Relaxed surfaces of MgLiP (F-43m)

Miller indices refer to the conventional cell with roughly a = 6.0 Å. A slab's termination, or an adsorbate's site, needn't be the most stable one. Unless it was free, the lattice is the bulk crystal's, which may come from another functional.

A (111) slab (4 Li, 4 Mg and 4 P atoms), relaxed in r2SCAN+rVV10 with the first 6 atoms held:
12
Lattice="4.2257 0 0 -2.1128 3.6595 0 0 0 26.3959" pbc="T T F"
Li 2.113 1.22 10.61
P 0 0 11.473
Mg 0 2.44 12.335
Li 0 0 14.061
P 0 2.44 14.923
Mg 2.113 1.22 15.786
Li 0 2.44 7.16
P 2.113 1.22 8.029
Mg 0 0 8.818
Li 0 2.44 17.434
P 2.113 1.22 18.478
Mg 0 0 19.085

A (110) slab (7 Li, 7 Mg and 7 P atoms), relaxed in r2SCAN+rVV10:
21
Lattice="4.2257 0 0 0 5.976 0 0 0 26.997" pbc="T T F"
P 2.113 1.512 7.146
Li 0 2.947 7.065
Mg 0 0.244 7.428
Mg 2.113 2.933 9.237
P 0 4.451 9.24
Li 2.113 5.941 9.302
P 2.113 1.475 11.394
Li 0 2.959 11.381
Mg 0 5.958 11.386
Mg 2.113 2.962 13.499
P 0 4.459 13.499
Li 2.113 5.957 13.499
P 2.113 1.475 15.603
Li 0 2.959 15.616
Mg 0 5.958 15.611
Li 2.113 5.941 17.695
Mg 2.113 2.933 17.76
P 0 4.451 17.757
Mg 0 0.244 19.569
P 2.113 1.512 19.851
Li 0 2.947 19.932

A (331) slab (10 Li, 10 Mg and 10 P atoms), relaxed in r2SCAN+rVV10 with the first 12 atoms held:
30
Lattice="4.2257 0 0 2.1128 9.2097 0 0 0 27.3444" pbc="T T F"
Li 4.226 3.878 11.273
P 2.113 2.424 11.616
Mg 4.226 0.969 11.958
Li 2.113 7.271 12.644
P 4.226 5.817 12.987
Mg 2.113 4.362 13.329
Li 2.113 1.454 14.015
P 0 0 14.358
Mg 4.226 7.756 14.7
Li 4.226 4.847 15.386
P 2.113 3.393 15.729
Mg 4.226 1.939 16.071
Li 4.226 3.046 7.079
P 2.113 1.527 7.488
Mg 4.226 0.382 8.027
Li 2.113 6.162 8.542
P 4.226 4.859 8.884
Mg 2.113 3.396 9.194
Li 2.113 0.502 9.902
P 2.113 8.238 10.228
Mg 4.226 6.77 10.519
Li 2.113 8.175 16.683
P 4.226 6.781 17.187
Mg 2.113 5.288 17.505
Li 2.113 2.508 18.101
P 4.226 0.97 18.514
Mg 4.226 8.881 18.516
Li 4.226 5.741 19.608
P 2.113 4.357 19.888
Mg 4.226 3.024 19.983

A (211) slab (20 Li, 20 Mg and 20 P atoms), relaxed in r2SCAN+rVV10 with the first 18 atoms held:
60
Lattice="8.4514 0 0 4.2257 10.3508 0 0 0 26.5185" pbc="T T F"
Mg 2.113 0 12.039
Mg 6.339 0 12.039
P 2.113 2.588 12.039
P 6.339 2.588 12.039
Li 2.113 5.175 12.039
Li 6.339 5.175 12.039
Mg 4.226 3.45 13.259
Mg 8.451 3.45 13.259
P 4.226 6.038 13.259
P 8.451 6.038 13.259
Li 4.226 8.626 13.259
Li 8.451 8.626 13.259
Li 2.113 1.725 14.479
Li 6.339 1.725 14.479
Mg 6.339 6.901 14.479
Mg 10.564 6.901 14.479
P 6.339 9.488 14.479
P 10.564 9.488 14.479
Li 2.113 1.984 6.98
P 6.339 9.654 7.003
Mg 6.339 7.354 7.45
P 4.164 2.618 8.367
P 8.513 2.618 8.367
Li 4.101 5.032 8.448
Li 8.576 5.032 8.448
Mg 0.343 0.198 8.48
Mg 3.883 0.198 8.48
Mg 6.339 3.266 9.397
P 6.339 5.993 9.477
Mg 2.113 3.4 9.617
P 10.564 6.031 9.591
Li 10.564 8.487 9.702
Li 6.339 8.637 9.775
Li 4.233 1.815 10.821
Li 8.444 1.815 10.821
Mg 4.193 6.857 10.787
Mg 8.484 6.857 10.787
P 4.202 9.467 10.781
P 8.475 9.467 10.781
P 4.213 2.576 15.715
P 8.464 2.576 15.715
Li 4.323 5.128 15.682
Li 8.354 5.128 15.682
Mg 4.222 10.318 15.735
Mg 8.455 10.318 15.735
Mg 2.113 3.598 16.561
P 10.564 6.038 16.906
Li 10.564 8.771 16.902
Mg 6.339 3.307 17.031
P 6.339 5.975 17.032
Li 6.339 9.075 17.341
Mg 4.213 7.123 17.776
Mg 8.464 7.123 17.776
P 4.164 9.52 18.15
P 8.513 9.52 18.15
Li 4.285 1.663 18.288
Li 8.392 1.663 18.288
Mg 6.339 0.084 19.195
P 6.339 2.521 19.379
Li 6.339 4.825 19.37
